Relaxed surfaces of Fe4MnGa (P3m1)

Miller indices refer to the conventional cell with roughly a = 4.1 Å, c = 5.1 Å. A slab's termination, or an adsorbate's site, needn't be the most stable one. Unless it was free, the lattice is the bulk crystal's, which may come from another functional.

A (0001) slab (8 Fe, 2 Ga and 2 Mn atoms, net moment 26.9 μB), relaxed in r2SCAN with the first 6 atoms held:
12
Lattice="4.0793 0 0 -2.0397 3.5328 0 0 0 23.3533" pbc="T T F"
Fe 2.04 1.178 5.938
Fe 0 0 6.786
Fe 0 2.355 7.268
Mn 2.04 1.178 8.359
Fe 0 0 9.107
Ga 0 2.355 9.952
Fe 2.04 1.178 10.927
Fe 0 0 11.664
Fe 0 2.355 12.438
Mn 2.04 1.178 13.445
Fe 0 0 14.328
Ga 0 2.355 14.901

A (0001) slab (8 Fe, 2 Ga and 2 Mn atoms, net moment 27.1 μB), relaxed in r2SCAN with the first 6 atoms held:
12
Lattice="4.0793 0 0 -2.0397 3.5328 0 0 0 23.3533" pbc="T T F"
Ga 0 2.355 5.936
Fe 0 0 6.531
Mn 2.04 1.178 7.416
Fe 0 2.355 8.387
Fe 0 0 9.211
Fe 2.04 1.178 9.952
Ga 0 2.355 10.95
Fe 0 0 11.688
Mn 2.04 1.178 12.513
Fe 0 2.355 13.618
Fe 0 0 14.052
Fe 2.04 1.178 14.938

A (0001) slab with C added as an adsorbate (1 C, 24 Fe, 6 Ga and 6 Mn atoms, net moment 79.9 μB), relaxed in r2SCAN with the first 18 atoms held:
37
Lattice="0 7.0656 0 -6.119 3.5328 0 0 0 23.3533" pbc="T T F"
Ga -4.079 2.355 5.936
Ga 0 2.355 5.936
Ga -2.04 5.888 5.936
Fe 0 0 6.531
Fe -2.04 3.533 6.531
Fe -4.079 7.066 6.531
Mn -2.04 1.178 7.416
Mn -4.079 4.71 7.416
Mn 0 4.71 7.416
Fe -4.079 2.355 8.387
Fe 0 2.355 8.387
Fe -2.04 5.888 8.387
Fe 0 0 9.211
Fe -2.04 3.533 9.211
Fe -4.079 7.066 9.211
Fe -2.04 1.178 9.952
Fe -4.079 4.71 9.952
Fe 0 4.71 9.952
Ga -2.044 5.881 10.933
Ga -4.075 9.414 10.933
Ga 0 2.349 10.969
Fe -2.049 3.534 11.704
Fe 0 7.038 11.667
Fe -4.07 7.066 11.704
Mn -2.014 1.172 12.538
Mn -4.105 4.705 12.538
Mn 0 4.682 12.495
Fe -2.036 5.85 13.539
Fe -4.083 9.383 13.539
Fe 0 2.409 13.639
Fe 0 6.922 14.045
Fe -2.119 3.52 14.102
Fe -4 7.052 14.102
Fe 0 4.683 14.879
Fe -1.891 1.168 14.985
Fe -4.228 4.701 14.985
C 0 1.301 15.198

A (0001) slab (24 Fe, 6 Ga and 6 Mn atoms, net moment 83.3 μB), relaxed in r2SCAN with the first 18 atoms held:
36
Lattice="0 7.0656 0 -6.119 3.5328 0 0 0 23.3533" pbc="T T F"
Ga -4.079 2.355 5.936
Ga 0 2.355 5.936
Ga -2.04 5.888 5.936
Fe 0 0 6.531
Fe -2.04 3.533 6.531
Fe -4.079 7.066 6.531
Mn -2.04 1.178 7.416
Mn -4.079 4.71 7.416
Mn 0 4.71 7.416
Fe -4.079 2.355 8.387
Fe 0 2.355 8.387
Fe -2.04 5.888 8.387
Fe 0 0 9.211
Fe -2.04 3.533 9.211
Fe -4.079 7.066 9.211
Fe -2.04 1.178 9.952
Fe -4.079 4.71 9.952
Fe 0 4.71 9.952
Ga -4.08 2.355 10.963
Ga 0 2.355 10.963
Ga -2.039 5.888 10.963
Fe 0 0 11.686
Fe -2.04 3.533 11.683
Fe -4.079 7.066 11.683
Mn -2.04 1.178 12.545
Mn -4.078 4.71 12.545
Mn 0 4.71 12.546
Fe -4.08 2.356 13.672
Fe 0 2.354 13.672
Fe -2.039 5.888 13.672
Fe 0 0 14.088
Fe -2.039 3.533 14.083
Fe -4.08 7.065 14.083
Fe -4.076 4.711 15.007
Fe 0 4.708 15.008
Fe -2.043 8.244 15.007

A (0001) slab with O added as an adsorbate (24 Fe, 6 Ga, 6 Mn and 1 O atoms, net moment 81.7 μB), relaxed in r2SCAN with the first 18 atoms held:
37
Lattice="0 7.0656 0 -6.119 3.5328 0 0 0 23.3533" pbc="T T F"
Ga -4.079 2.355 5.936
Ga 0 2.355 5.936
Ga -2.04 5.888 5.936
Fe 0 0 6.531
Fe -2.04 3.533 6.531
Fe -4.079 7.066 6.531
Mn -2.04 1.178 7.416
Mn -4.079 4.71 7.416
Mn 0 4.71 7.416
Fe -4.079 2.355 8.387
Fe 0 2.355 8.387
Fe -2.04 5.888 8.387
Fe 0 0 9.211
Fe -2.04 3.533 9.211
Fe -4.079 7.066 9.211
Fe -2.04 1.178 9.952
Fe -4.079 4.71 9.952
Fe 0 4.71 9.952
Ga -0.001 2.357 10.926
Ga -2.042 5.888 10.926
Ga -4.081 2.356 10.973
Fe -0.022 0.013 11.678
Fe -2.029 3.541 11.692
Fe -4.081 7.053 11.692
Mn -2.044 1.18 12.498
Mn -4.083 4.687 12.533
Mn -6.1 8.258 12.533
Fe 0 2.367 13.534
Fe -2.05 5.882 13.534
Fe -4.044 2.335 13.683
Fe -0.121 0.07 14.085
Fe -1.955 3.578 14.076
Fe -4.076 6.97 14.076
Fe -2.114 1.221 14.898
Fe -4.061 4.561 15.009
Fe -5.98 8.302 15.009
O -5.063 2.923 15.426

A (0001) slab (24 Fe, 6 Ga and 6 Mn atoms, net moment 83.1 μB), relaxed in r2SCAN with the first 18 atoms held:
36
Lattice="0 7.0656 0 -6.119 3.5328 0 0 0 23.3533" pbc="T T F"
Ga -4.079 2.355 5.936
Ga 0 2.355 5.936
Ga -2.04 5.888 5.936
Fe 0 0 6.531
Fe -2.04 3.533 6.531
Fe -4.079 7.066 6.531
Mn -2.04 1.178 7.416
Mn -4.079 4.71 7.416
Mn 0 4.71 7.416
Fe -4.079 2.355 8.387
Fe 0 2.355 8.387
Fe -2.04 5.888 8.387
Fe 0 0 9.211
Fe -2.04 3.533 9.211
Fe -4.079 7.066 9.211
Fe -2.04 1.178 9.952
Fe -4.079 4.71 9.952
Fe 0 4.71 9.952
Ga 0 2.355 10.949
Ga -2.04 5.888 10.949
Ga -4.08 2.355 10.975
Fe -0.011 0.006 11.685
Fe -2.029 3.54 11.683
Fe -4.08 7.053 11.683
Mn -2.053 1.186 12.549
Mn -4.079 4.695 12.546
Mn -6.106 8.251 12.546
Fe -6.117 5.89 13.603
Fe -2.04 5.885 13.603
Fe -4.082 2.357 13.72
Fe -0.053 0.031 14.097
Fe -1.99 3.561 14.097
Fe -4.079 7.008 14.097
Fe -2.136 1.233 15.01
Fe -4.082 4.604 15.008
Fe -6.029 8.298 15.008
